Relaxed surfaces of Y4Se7In2 (C2/m)

Miller indices refer to the conventional cell with roughly a = 7.1 Å, b = 12.3 Å, c = 50.3 Å, beta = 92.7°. A slab's termination, or an adsorbate's site, needn't be the most stable one. Unless it was free, the lattice is the bulk crystal's, which may come from another functional.

A (112) slab (24 In, 84 Se and 48 Y atoms), relaxed in r2SCAN+rVV10 with the first 64 atoms held:
156
Lattice="7.0905 0 0 1.1833 52.4193 0 0 0 28.4219" pbc="T T F"
Y 4.741 14.617 11.852
Y 1.195 37.396 11.942
Y 3.559 52.217 11.897
Y 3.552 7.746 12.04
Y 5.908 22.573 11.985
Y 7.097 30.525 12.13
Y 2.371 45.344 12.085
Se 7.088 1.366 12.345
Se 2.363 16.186 12.298
Se 1.205 9.31 12.428
Se 3.544 24.128 12.428
Se 5.907 38.964 12.39
Se 4.75 32.089 12.519
Se 7.115 46.909 12.473
In 7.098 18.314 12.903
In 4.738 3.492 12.954
In 1.185 26.27 13.043
In 3.557 41.09 12.999
Se 3.521 12.519 13.341
Se 7.068 35.297 13.431
Se 2.342 50.118 13.386
Se 4.725 20.457 13.512
Se 2.36 5.641 13.557
Se 5.908 28.418 13.647
Se 1.179 43.239 13.602
Y 1.174 14.054 13.832
Y 4.72 36.83 13.922
Y 7.084 51.651 13.877
Y 7.097 7.196 13.987
Y 2.363 22.013 13.954
Y 5.916 44.794 14.032
Y 3.551 29.972 14.076
Se 3.546 0.787 14.306
Se 5.908 15.608 14.261
Se 7.091 23.569 14.396
Se 2.366 38.385 14.351
Se 4.748 8.729 14.478
Se 3.568 46.327 14.523
Se 1.205 31.507 14.567
In 1.168 2.936 14.909
In 3.54 17.756 14.865
In 4.718 25.712 15.006
In 7.078 40.534 14.954
Se 7.066 11.937 15.389
Se 5.885 49.536 15.435
Se 5.909 5.062 15.518
Se 1.181 19.898 15.48
Se 3.52 34.716 15.48
Se 2.363 27.84 15.61
Se 4.728 42.66 15.563
Y 4.719 13.501 15.778
Y 3.538 51.101 15.824
Y 5.908 21.453 15.923
Y 1.174 36.28 15.869
Y 3.531 6.63 15.966
Y 2.35 44.229 16.011
Y 7.076 29.409 16.056
Se 2.363 15.048 16.23
Se 7.088 0.228 16.273
Se 5.907 37.826 16.318
Se 1.134 8.18 16.408
Se 3.544 23.01 16.364
Se 4.679 30.958 16.497
Se 7.043 45.779 16.453
Se 5.863 7.468 7.594
Se 4.68 45.081 7.634
Se 2.317 30.261 7.68
Y 3.592 8.767 8.332
Y 7.132 31.543 8.419
Y 2.406 46.37 8.373
Se 1.376 10.356 8.526
Se 4.922 33.149 8.622
Se 7.286 47.972 8.576
In 5.034 5.098 8.877
In 3.851 42.701 8.921
In 1.496 27.876 8.971
Se 3.385 13.693 9.51
Se 2.437 6.657 9.615
Se 4.59 21.784 9.576
Se 6.92 36.497 9.602
Se 2.194 51.316 9.557
Se 5.979 29.44 9.703
Se 1.252 44.264 9.654
Y 7.126 8.346 9.957
Y 3.578 31.118 10.045
Y 5.943 45.945 9.999
Y 1.137 15.176 10.143
Y 5.855 0.346 10.176
Y 4.675 37.94 10.22
Y 2.3 23.083 10.274
Se 3.624 1.934 10.478
Se 4.744 9.871 10.54
Se 6.026 16.741 10.45
Se 2.443 39.535 10.518
In 3.722 19.276 10.64
Se 7.18 24.748 10.604
Se 1.197 32.66 10.624
Se 3.561 47.481 10.58
In 1.361 4.042 10.899
Y 2.378 11.499 10.897
In 4.92 26.737 10.921
In 7.279 41.619 10.948
Y 5.927 34.256 10.995
Y 1.2 49.081 10.952
Se 7.106 13.025 11.436
Se 3.55 35.819 11.511
Se 5.915 50.64 11.466
Se 5.939 6.217 11.578
Se 1.169 20.99 11.576
Se 4.757 43.825 11.611
Se 2.389 29.006 11.661
In 7.104 17.375 16.764
In 4.542 2.381 16.929
Y 5.892 9.75 16.913
In 0.963 25.213 16.999
Y 2.335 32.54 17.002
In 3.357 39.994 16.988
Y 4.701 47.356 16.959
Se 3.539 11.385 17.348
Se 2.343 48.972 17.33
Se 2.287 4.508 17.406
Se 4.688 19.311 17.353
Se 7.068 34.151 17.375
Se 1.102 42.096 17.442
Se 5.82 27.27 17.502
Y 7.122 6.054 17.7
Y 5.942 43.658 17.746
Y 1.161 12.914 17.81
Y 3.573 28.849 17.793
Y 4.693 35.694 17.944
Y 7.058 50.512 17.898
Y 2.34 20.817 17.965
Se 5.937 14.576 18.23
Se 4.891 7.545 18.32
Se 2.295 37.372 18.296
Se 4.66 52.192 18.251
Se 7.051 22.417 18.399
Se 1.336 30.313 18.407
Se 3.704 45.132 18.359
In 3.51 16.366 18.776
In 0.879 1.339 18.976
In 6.786 38.94 19.022
In 4.465 24.002 19.101
Se 6.892 10.937 19.311
Se 5.716 48.491 19.328
Se 0.973 18.586 19.432
Se 3.351 33.671 19.372
Y 4.691 12.516 19.517
Y 3.502 50.085 19.531
Y 5.864 20.286 19.579
Y 1.137 35.266 19.576
Se 2.421 14 20.164
Se 5.956 36.563 20.309
Se 1.231 51.385 20.263
Se 3.614 21.571 20.359
In 7.284 15.975 20.709

A (001) slab (12 In, 42 Se and 24 Y atoms), relaxed in r2SCAN+rVV10 with the first 60 atoms held:
78
Lattice="7.0905 0 0 3.5447 6.1409 0 0 0 63.4944" pbc="T T F"
Se 5.885 2.088 13.104
Se 2.411 4.094 13.104
Se 5.885 6.099 13.104
Y 4.727 4.094 14.772
Se 3.567 2.088 16.439
Se 7.043 4.095 16.439
Se 3.569 6.099 16.44
Y 5.916 2.035 18.048
Y 2.371 0.012 18.051
Y 9.44 4.094 18.051
Se 4.728 0.002 19.662
Se 8.27 2.047 19.662
Se 4.728 4.091 19.682
In 0 0 21.894
In 3.557 2.054 21.894
In 7.078 4.087 21.894
Se 5.907 2.05 24.105
Se 2.365 4.094 24.126
Se 5.907 6.139 24.126
Y 1.195 2.047 25.736
Y 4.72 4.106 25.739
Y 8.265 6.129 25.736
Se 7.066 0.042 27.347
Se 3.592 2.046 27.348
Se 7.068 4.053 27.348
Y 5.908 2.047 29.016
Se 4.749 0.042 30.683
Se 8.225 2.049 30.683
Se 4.751 4.052 30.684
Y 3.531 2.047 32.295
Y 7.097 4.106 32.295
Y 3.551 6.13 32.292
Se 2.361 0 33.905
Se 5.91 2.045 33.926
Se 2.364 4.096 33.905
In 4.739 0.008 36.137
In 8.259 2.041 36.137
In 4.726 4.095 36.137
Se 7.089 0.003 38.349
Se 3.547 2.048 38.37
Se 7.088 4.093 38.37
Y 2.377 0.001 39.98
Y 5.901 2.06 39.983
Y 9.446 4.083 39.98
Se 4.773 -0.001 41.592
Se 1.159 2.007 41.592
Se 4.702 4.137 41.591
Y 7.09 0.001 43.259
Se 2.315 0.001 44.927
Se 5.932 2.007 44.927
Se 9.477 4.136 44.927
Y 4.713 0.001 46.538
Y 8.278 2.06 46.538
Y 4.733 4.083 46.538
Se 3.545 2.048 48.15
Se 7.09 4.095 48.15
Se 7.09 0.001 48.17
In 2.355 0.001 50.381
In 5.912 2.041 50.38
In 9.457 4.102 50.381
In 3.208 0.017 7.501
In 5.461 2.822 7.491
In 9.016 3.371 7.501
Se 1.177 2.036 9.9
Se 4.722 4.102 9.896
Se 8.283 6.14 9.9
Y 7.082 0.015 11.501
Y 3.538 2.033 11.499
Y 7.106 4.093 11.499
Se 4.725 0.002 52.196
Se 8.272 2.049 52.196
Se 4.726 4.095 52.196
Y 7.09 0.002 54.042
Y 3.544 2.049 54.043
Y 7.089 4.096 54.043
Se 2.362 0.002 55.429
Se 5.908 2.049 55.429
Se 9.453 4.096 55.429

A (11-1) slab (24 In, 84 Se and 48 Y atoms), relaxed in r2SCAN+rVV10 with the first 60 atoms held:
156
Lattice="7.0905 0 0 -2.3636 50.5887 0 0 0 28.0711" pbc="T T F"
Se 0.047 16.522 11.727
Se -1.18 41.762 11.733
Y 2.363 14.86 11.862
Y 1.174 40.155 11.875
Se 4.68 13.197 11.999
Se 3.522 38.547 11.952
Y -0.014 11.591 12.128
Se 1.204 35.223 12.222
Se 2.364 9.965 12.257
In 4.714 7.761 12.432
Y 3.551 33.622 12.406
Se -1.183 32.014 12.524
Se 0.002 5.536 12.62
In 1.185 29.791 12.697
Se 4.704 2.322 12.839
Y 2.356 3.929 12.762
Se 3.544 27.569 12.884
Y -1.183 25.957 13.015
Se 1.181 24.345 13.145
Se 0.023 49.585 13.109
In 3.54 22.123 13.319
Y 2.369 47.983 13.293
Se 4.727 46.378 13.413
Se 5.908 19.899 13.507
Y 1.174 18.294 13.649
In -0.001 44.153 13.592
Se 3.521 16.684 13.726
Se 2.361 41.928 13.771
Y 4.719 40.322 13.891
Se 1.205 13.359 13.996
Se -0.026 38.72 14.076
Y 3.552 11.757 14.18
Se 5.909 10.152 14.3
Se 4.749 35.395 14.345
Y 0.006 33.785 14.422
In 1.181 7.926 14.479
Se 2.362 32.18 14.564
Se 3.543 5.702 14.658
Y 5.901 4.096 14.778
In 4.73 29.956 14.752
Se -0.002 27.735 14.926
Se 1.157 2.494 14.963
Y 2.363 26.123 15.056
Se 4.727 24.51 15.187
Se 3.566 49.758 15.232
Y -1.176 48.15 15.309
In -0.005 22.289 15.374
Se 2.363 20.065 15.547
Se 1.178 46.543 15.451
In 3.556 44.319 15.64
Y 4.719 18.458 15.665
Se -0.024 16.857 15.849
Se -1.185 42.114 15.814
Y 1.194 40.489 15.943
Se 4.748 13.532 16.119
Se 3.591 38.882 16.072
Y 0.006 11.924 16.196
Y -1.183 37.22 16.209
Se 2.36 10.317 16.338
Se 1.133 35.557 16.344
Se -1.08 41.298 7.572
Se 3.394 38.245 7.933
Y 1.182 39.861 8.04
Se 1.363 34.809 8.208
In 4.946 7.422 8.402
Se -1.268 31.699 8.386
In 0.879 29.709 8.519
Se 0.053 5.28 8.561
Y 3.579 33.26 8.552
Se 4.52 2.102 8.8
Se 3.696 27.189 8.75
Y 2.311 3.683 8.896
Se 1.039 24.056 9.003
Se 0.143 49.207 9.094
In 3.892 21.523 9.189
Y -1.178 25.648 9.174
In -0.118 43.406 9.208
Se 4.584 46.093 9.287
Se 6.009 19.501 9.356
Y 2.33 47.583 9.469
Se 3.379 16.401 9.716
Y 4.723 39.99 9.712
Se 2.357 41.643 9.712
Y 1.183 18.024 9.776
Se 1.298 12.952 10.01
Y 2.362 36.716 10.049
Se 0.003 38.346 9.987
Se 5.727 9.713 10.11
Se 4.722 35.064 10.225
Y 3.52 11.409 10.32
Y -0.004 33.423 10.271
In 1.132 7.355 10.378
Se 2.324 31.743 10.448
In 4.639 29.406 10.472
Y 5.884 3.748 10.641
Se 3.557 5.449 10.561
Se 1.172 2.161 10.821
Y 2.367 25.782 10.816
Se 0.027 27.456 10.82
Y 3.531 0.464 10.929
In 0.103 22.166 11.058
Se 4.707 24.126 11.09
Y -1.211 47.773 11.131
Se 3.516 49.441 11.108
In 3.597 44.18 11.34
Se 2.426 19.824 11.401
Y 4.75 18.135 11.508
Se 1.155 46.161 11.454
Se 0.025 5.918 16.617
Y 3.52 33.944 16.563
In 4.674 7.9 16.731
Se -1.246 32.255 16.67
Y 2.391 4.306 16.94
Se 4.754 2.638 16.963
Se 3.564 27.953 16.981
In 1.077 29.913 17.013
Y 0.013 1.026 17.142
Se 1.153 24.623 17.251
Y -1.187 26.297 17.255
Se 0.008 49.919 17.25
Y 2.386 48.331 17.43
Se 4.713 46.631 17.51
Se 5.946 20.336 17.623
In 3.632 22.673 17.599
In 0.047 44.725 17.693
Se 3.548 17.015 17.846
Y 1.184 18.656 17.8
Y 4.751 40.67 17.751
Y 5.908 15.363 18.023
Se 2.543 42.367 17.961
Se 1.177 13.733 18.084
Se -0.118 39.128 18.061
Y -0.003 34.056 18.295
Se 5.914 10.436 18.359
Y 3.547 12.089 18.359
Se 4.892 35.679 18.355
Y 5.94 4.496 18.602
Se 2.261 32.579 18.716
Se 3.686 5.986 18.784
In 1.298 8.674 18.863
Y 2.358 26.431 18.898
In 4.378 30.556 18.882
Se 1.037 2.872 18.977
Se 0.141 28.023 19.068
Y -1.131 48.396 19.175
Se 4.575 24.891 19.321
Se 3.75 49.978 19.271
Y 4.692 18.82 19.519
Se 1.127 46.799 19.51
In 0.301 22.371 19.553
Se 2.448 20.381 19.685
In 3.324 44.657 19.669
Se -0.183 17.27 19.863
Y -0.002 12.219 20.031
Se 4.877 13.834 20.138
Se 2.26 10.781 20.499

A (110) slab (24 In, 84 Se and 48 Y atoms), relaxed in r2SCAN+rVV10 with the first 71 atoms held:
156
Lattice="7.0905 0 0 1.1822 50.4643 0 0 0 29.4365" pbc="T T F"
Se 1.158 1.087 11.965
Y 5.901 2.692 12.084
Se 3.546 4.304 12.137
In 1.168 6.535 12.22
Se 5.909 8.744 12.315
Y 3.531 10.374 12.383
Se 1.134 11.984 12.45
Y 5.908 13.651 12.516
Se 3.592 15.317 12.584
Y 1.195 16.927 12.649
Se 5.908 18.557 12.715
In 3.552 20.767 12.805
Se 1.18 22.993 12.896
Y 5.908 24.609 12.962
Se 3.545 26.225 13.027
In 1.172 28.452 13.118
Se 5.907 30.662 13.208
Y 3.53 32.292 13.274
Se 1.133 33.901 13.339
Y 5.907 35.568 13.407
Se 3.591 37.234 13.473
Y 1.194 38.845 13.54
Se 5.906 40.474 13.609
In 3.556 42.684 13.703
Se 1.178 44.914 13.786
Y 5.914 46.527 13.84
Se 3.566 48.132 13.958
Se 4.701 1.001 14.094
Y 2.355 2.613 14.106
Se 7.088 4.222 14.181
In 4.726 6.451 14.273
Se 2.364 8.682 14.365
Y 7.096 10.29 14.44
Se 4.75 11.903 14.452
Se 7.066 15.236 14.588
Y 4.719 16.843 14.706
Se 2.362 18.454 14.76
In 7.085 20.684 14.844
Se 4.726 22.91 14.94
Y 2.362 24.526 15.007
Se 7.089 26.142 15.072
In 4.73 28.371 15.156
Se 2.362 30.599 15.254
Y 7.096 32.208 15.331
Se 4.749 33.82 15.344
Se 7.067 37.153 15.479
Y 4.719 38.758 15.597
Se 2.364 40.371 15.651
In 7.077 42.601 15.734
Se 4.727 44.81 15.828
Y 2.349 46.44 15.897
Se 7.042 48.05 15.963
Y 4.726 49.717 16.03
Se 1.227 0.919 16.096
Y 5.921 2.53 16.163
Se 3.542 4.159 16.231
In 1.193 6.368 16.325
Se 5.905 8.599 16.408
Y 3.551 10.212 16.462
Se 1.202 11.817 16.581
Se 3.52 15.149 16.715
Y 1.174 16.761 16.728
Se 5.907 18.371 16.805
In 3.54 20.599 16.903
Se 1.181 22.827 16.987
Y 5.907 24.443 17.052
Se 3.543 26.059 17.119
In 1.184 28.286 17.215
Se 5.907 30.516 17.299
Y 3.55 32.126 17.353
Se 1.204 33.733 17.471
Se 4.682 45.295 7.555
Se 7.3 48.329 7.795
Se 0.991 1.36 7.927
Y 2.416 46.72 8.001
Se 3.61 4.539 8.075
Y 5.871 2.92 8.216
In 1.406 6.692 8.18
In 3.842 43.284 9.368
Y 5.952 46.68 9.65
Se 1.268 44.983 9.742
Se 4.733 1.168 9.933
Se 3.571 48.331 9.871
Y 1.203 49.955 9.856
Y 2.353 2.774 9.957
Se 7.114 4.47 10.082
In 4.683 6.378 10.134
Se 2.18 8.75 10.155
Se 4.84 11.974 10.445
Y 7.065 10.416 10.567
Se 6.922 15.454 10.608
Y 4.683 17.06 10.828
Se 2.474 18.654 10.768
In 6.836 21.045 10.781
Se 4.602 23.09 10.898
Y 2.348 24.698 11.148
Se 7.243 26.315 11.063
In 4.571 28.648 11.118
Se 2.281 30.741 11.22
Se 4.896 33.906 11.35
Y 7.129 32.321 11.446
Se 6.928 37.397 11.496
Se 2.447 40.578 11.649
In 7.284 42.721 11.591
Y 4.701 38.982 11.72
Se 4.764 45.012 11.717
Se 7.121 48.201 11.806
Y 2.393 46.616 11.887
Se 3.51 37.095 17.618
Y 1.151 38.675 17.556
Se 5.87 40.283 17.704
Y 5.933 46.305 17.718
Se 1.093 44.693 17.774
In 3.354 42.572 17.872
Se 3.7 47.872 17.938
Y 2.348 2.532 17.987
Se 4.573 0.882 18.062
Se 0.121 4.084 18.166
Se 2.37 8.452 18.399
Y 7.1 10.095 18.634
Se 4.726 11.763 18.561
In 4.92 6.536 18.709
Y 2.37 13.387 18.695
Se 7.097 15.062 18.716
Y 4.729 16.69 18.866
Se 2.404 18.39 18.901
Se 4.698 22.692 19.047
In 7.177 20.698 19.164
Se 7.113 26.037 19.186
Y 2.356 24.347 19.259
Se 2.313 30.336 19.38
In 4.628 27.974 19.456
Y 7.075 32.019 19.495
Se 4.706 33.668 19.472
Y 2.332 35.32 19.579
Se 7.057 36.966 19.556
Se 2.269 40.311 19.692
Y 4.677 38.609 19.781
In 6.78 42.008 20.068
Y 3.553 9.995 20.29
Se 5.819 8.525 20.577
Se 1.353 11.608 20.606
Y 1.15 16.647 20.595
Se 3.366 15.073 20.751
Se 5.998 18.183 20.948
Y 5.901 24.288 20.9
In 3.854 20.152 21.071
Se 1.025 22.711 21.137
Y 3.566 31.925 21.215
Se 3.685 25.851 21.261
In 0.865 28.366 21.389
Se 5.813 30.383 21.448
Y 1.121 38.567 21.434
Se 1.352 33.495 21.497
Se 3.333 36.969 21.631
Se 5.946 40 21.873

A (11-2) slab (24 In, 84 Se and 48 Y atoms), relaxed in r2SCAN+rVV10 with the first 73 atoms held:
156
Lattice="7.0905 0 0 1.1811 51.451 0 0 0 29.3679" pbc="T T F"
In 4.714 8.607 12.039
Y 1.174 19.21 11.994
Se 3.591 39.94 11.951
Se 7.089 28.736 12.139
Y 2.349 49.458 12.109
Se 3.521 17.621 12.263
Y 5.907 38.306 12.285
Se 4.727 47.86 12.431
Se 7.092 6.421 12.49
Y 2.363 27.151 12.46
Se 1.133 36.672 12.616
Y 2.356 4.842 12.822
Se 4.727 25.566 12.782
Se 1.205 14.352 12.926
Y 3.53 35.093 12.937
In 7.077 45.692 12.867
Se 4.704 3.255 13.09
In 7.085 23.382 13.232
Y 3.552 12.783 13.299
Se 5.907 33.494 13.261
Se 2.364 43.506 13.318
Se 5.909 11.203 13.61
Se 2.363 21.195 13.668
In 1.172 31.327 13.701
Y 4.719 41.927 13.65
Se 3.568 51.436 13.753
Se 7.067 40.34 13.918
Y 4.719 19.613 13.977
In 1.181 9.015 14.052
Se 3.545 29.143 14.144
Y 5.914 49.868 14.127
Se 7.066 18.045 14.349
Se 1.182 48.288 14.437
Se 3.543 6.828 14.494
Y 5.908 27.558 14.466
Se 4.749 37.071 14.582
Y 5.901 5.248 14.805
Se 1.18 25.973 14.787
In 3.544 46.101 14.88
Se 4.748 14.776 15.013
Y 7.096 35.503 14.955
Se 1.157 3.679 15.178
In 3.552 23.789 15.231
Y 7.097 13.189 15.281
Se 2.362 33.921 15.263
Se 5.906 43.912 15.322
Se 2.36 11.61 15.614
Y 1.173 42.332 15.633
Se 5.908 21.621 15.67
In 4.73 31.734 15.7
Se 5.93 0.41 15.841
Y 1.195 20.022 15.995
Se 3.519 40.764 16.006
In 4.738 9.424 16.065
Se 7.089 29.55 16.149
Y 2.369 50.274 16.109
Se 3.592 18.444 16.315
Se 4.723 48.695 16.441
Se 7.088 7.256 16.5
Y 2.362 27.965 16.472
Y 5.908 16.809 16.647
Se 1.204 37.494 16.669
Y 2.376 5.657 16.823
Se 4.726 26.38 16.793
Y 3.55 35.905 16.937
In 7.101 46.509 16.893
Se 1.134 15.175 16.98
Se 4.773 4.077 17.142
In 7.085 24.195 17.23
Y 3.531 13.595 17.299
Se 5.907 34.328 17.269
Se 2.36 44.341 17.328
Y 7.089 2.443 17.475
Se 5.957 19.79 7.571
In 4.944 7.723 8.066
Y 1.143 18.463 8.217
Se 3.348 16.835 8.301
Se 7.148 5.678 8.486
Y 2.318 4.129 9.01
Se 1.323 13.413 9
In 6.779 22.079 9.04
Se 4.533 2.56 9.096
Se 2.48 42.582 9.246
Se 5.729 10.21 9.512
Y 3.519 11.909 9.547
Se 2.297 20.464 9.65
Se 3.704 50.581 9.842
Y 4.696 18.766 9.866
Y 4.764 41.227 9.86
In 1.146 7.945 10.03
Se 6.946 39.575 9.977
Se 3.674 28.108 10.11
Se 7.08 17.178 10.33
Y 5.947 49.035 10.359
Se 3.565 6.084 10.451
Se 8.157 47.484 10.535
Y 2.348 15.57 10.591
In 3.387 44.928 10.589
Y 5.89 4.405 10.744
Y 5.962 26.748 10.7
Se 4.878 36.215 10.702
Se 4.724 13.912 10.917
Se 1.096 25.075 10.919
Se 1.178 2.855 11.102
In 3.352 23.077 11.097
Y 7.092 12.318 11.237
Y 7.108 34.65 11.169
In 4.545 30.533 11.345
Y 3.542 1.184 11.396
Se 2.235 33.071 11.384
Se 5.923 43.177 11.354
Y 1.195 41.505 11.504
Se 5.883 20.75 11.631
Se 2.35 10.735 11.683
Se 7.074 51.088 11.812
Se 5.891 11.925 17.555
Se 2.449 22.072 17.571
In 1.171 31.962 17.618
Y 4.721 42.794 17.71
Se 2.375 0.8 17.82
Y 4.686 20.447 17.77
Se 7.083 41.166 18.02
Se 3.58 29.986 18.069
Se 6.923 18.935 18.243
Y 5.929 50.706 18.194
In 1.358 10.184 18.348
Y 2.367 39.551 18.336
Se 3.664 7.625 18.41
Se 1.165 49.025 18.484
Y 5.899 6.099 18.592
Y 5.928 28.439 18.563
Se 4.723 37.905 18.664
Se 4.86 15.522 18.912
Se 1.211 26.802 18.858
In 3.582 47.174 18.882
Y 7.101 36.335 19.01
Se 1.025 4.49 19.065
Y 7.046 13.868 19.054
Se 2.326 34.651 19.3
In 3.768 25.151 19.445
Y 1.183 43.155 19.428
Se 6.071 44.855 19.44
Se 2.267 12.546 19.629
In 4.756 32.823 19.699
Se 6.104 1.097 19.822
Se 3.398 41.65 19.949
Y 2.411 50.992 19.917
Y 2.402 28.831 20.207
Se 7.297 30.547 20.196
Se 4.666 49.432 20.449
Se 1.374 38.205 20.648
Y 3.571 36.605 20.738
Se 4.648 27.488 20.881
In 6.855 47.387 20.856
Se 5.84 35.081 21.272
In 0.972 33.046 21.654

A (111) slab (24 In, 84 Se and 48 Y atoms), relaxed in r2SCAN+rVV10 with the first 88 atoms held:
156
Lattice="7.0905 0 0 -2.3625 51.0833 0 0 0 30.487" pbc="T T F"
Se -0.047 47.468 11.947
Y 3.552 9.18 11.961
Se 4.725 21.976 11.953
Se 1.205 10.779 12.166
Y 2.363 23.573 12.213
Y 4.727 49.115 12.213
Se 3.52 36.367 12.26
Se 0 25.17 12.472
Y 1.174 37.966 12.465
Se 2.41 50.761 12.479
Y 2.376 1.269 12.738
Se 3.521 14.072 12.701
Se -1.184 39.554 12.732
In 4.718 27.369 12.829
Se -0.002 2.878 13.002
Y 1.174 15.653 13.012
In 3.545 41.757 13.092
Se 2.363 29.552 13.184
Se 5.908 17.246 13.259
In 4.738 5.06 13.361
Y -0.015 31.162 13.446
Se 1.183 43.96 13.452
In 3.54 19.45 13.61
Se 2.36 7.264 13.712
Se 4.679 32.752 13.704
Y -1.175 45.547 13.719
Se 3.569 47.146 13.924
Y 0.006 8.859 13.959
Se 1.181 21.649 13.973
Y 2.363 34.399 13.971
Y 5.908 23.245 14.233
Se 0.046 36.045 14.237
Se 4.748 10.438 14.269
Se 3.544 24.842 14.492
Y 4.74 37.636 14.497
Se -1.204 50.439 14.46
Y 5.901 0.935 14.77
Se -0.024 13.731 14.803
In 1.185 27.043 14.843
Se 2.361 39.245 14.761
Se 3.546 2.53 15.017
Y 4.719 15.329 15.009
In 0.011 41.427 15.12
Se -1.183 29.244 15.208
Se 2.363 16.918 15.279
In 1.168 4.734 15.367
Y 3.551 30.832 15.478
Se 4.724 43.632 15.47
In -0.005 19.118 15.644
Se 5.909 6.916 15.726
Se 1.204 32.431 15.684
Y 2.37 45.226 15.717
Y 3.531 8.526 15.99
Se 4.727 21.32 15.995
Se 0.022 46.805 16.027
Se 3.522 35.723 16.218
Se 1.134 10.116 16.25
Y 2.363 22.917 16.254
Y 5.908 11.763 16.516
Se -0.002 24.513 16.514
Y 1.174 37.303 16.528
Se 2.339 50.098 16.563
Y 2.355 0.614 16.768
Se 3.592 13.409 16.783
Se -1.18 38.897 16.775
In 4.73 26.712 16.877
Se -0.003 2.202 17.035
Y 1.195 14.999 17.041
In 3.532 41.101 17.126
Se 2.362 28.916 17.228
Se 5.908 16.61 17.303
In 4.726 4.405 17.395
Y 0.006 30.508 17.475
Se 1.182 43.283 17.485
In 3.552 18.793 17.658
Y -1.196 44.893 17.749
Se 2.364 6.608 17.755
Se 4.749 32.089 17.786
Y 0.006 8.196 18.022
Se 1.18 20.992 18.015
Se 3.498 46.484 18.008
Se 4.75 9.795 18.227
Y 5.908 22.589 18.274
Se -0.026 35.382 18.321
Y 1.181 48.13 18.274
Se 3.545 24.185 18.534
Y 4.719 36.982 18.526
Se -1.135 49.777 18.54
Se 5.861 8.408 7.567
Y 3.59 9.777 8.161
Se 1.38 11.385 8.176
Se 3.384 14.799 8.732
In 5.027 6.192 9.112
Y 1.167 16.34 9.215
Se 6.031 17.896 9.168
Se 1.092 44.746 9.345
In 3.194 20.504 9.543
Se 2.433 7.826 9.671
Y 0.033 9.542 9.819
Se 1.046 22.371 9.928
Y -1.2 46.101 9.902
Se 3.703 47.747 9.953
Se 4.743 11.129 10.225
Y 2.382 12.775 10.418
Y 5.873 23.904 10.429
Se 1.018 0.078 10.537
Se 3.684 25.5 10.533
Se 0.012 14.387 10.726
Y 5.881 1.627 10.948
Y 4.741 16.048 10.868
In 0.982 27.859 10.86
In 0.256 42.53 10.903
Se 3.632 3.222 11.076
Se -1.268 29.874 11.212
In 1.365 5.376 11.265
Se 2.381 17.682 11.259
In -0.116 19.679 11.357
Se 4.759 44.171 11.449
Y 3.58 31.419 11.636
Y 2.362 45.898 11.577
Se 5.938 7.614 11.66
Se 1.345 32.993 11.721
Se -0.165 13.169 18.766
Se 2.333 38.548 18.827
Y 5.908 0.264 18.91
Y 4.69 14.743 18.851
Se 3.511 1.99 19.038
In 1.296 26.483 19.13
Se -1.201 28.479 19.228
In -0.185 40.785 19.222
Se 2.448 16.288 19.275
Se 4.639 42.939 19.411
Y 2.389 44.535 19.539
In 0.924 3.632 19.584
In 0.198 18.302 19.627
Y 3.529 30.114 19.619
Se 1.168 31.775 19.761
Se 4.587 20.662 19.953
Se 0.162 46.084 19.95
Y 2.397 22.257 20.058
Y -1.202 33.386 20.069
Se 3.527 35.032 20.261
Se 2.205 49.498 20.534
Y 2.38 0.06 20.585
Se 0.133 23.791 20.559
Y 1.147 36.619 20.668
Se -1.253 38.335 20.816
In 5.077 25.657 20.944
Se 0.088 1.415 21.142
Se 2.24 28.265 21.319
Y 0.013 29.822 21.272
In 3.244 39.969 21.375
Se 4.886 31.363 21.755
Se -0.2 34.776 22.311
Y 4.681 36.385 22.326
Se 2.41 37.754 22.92
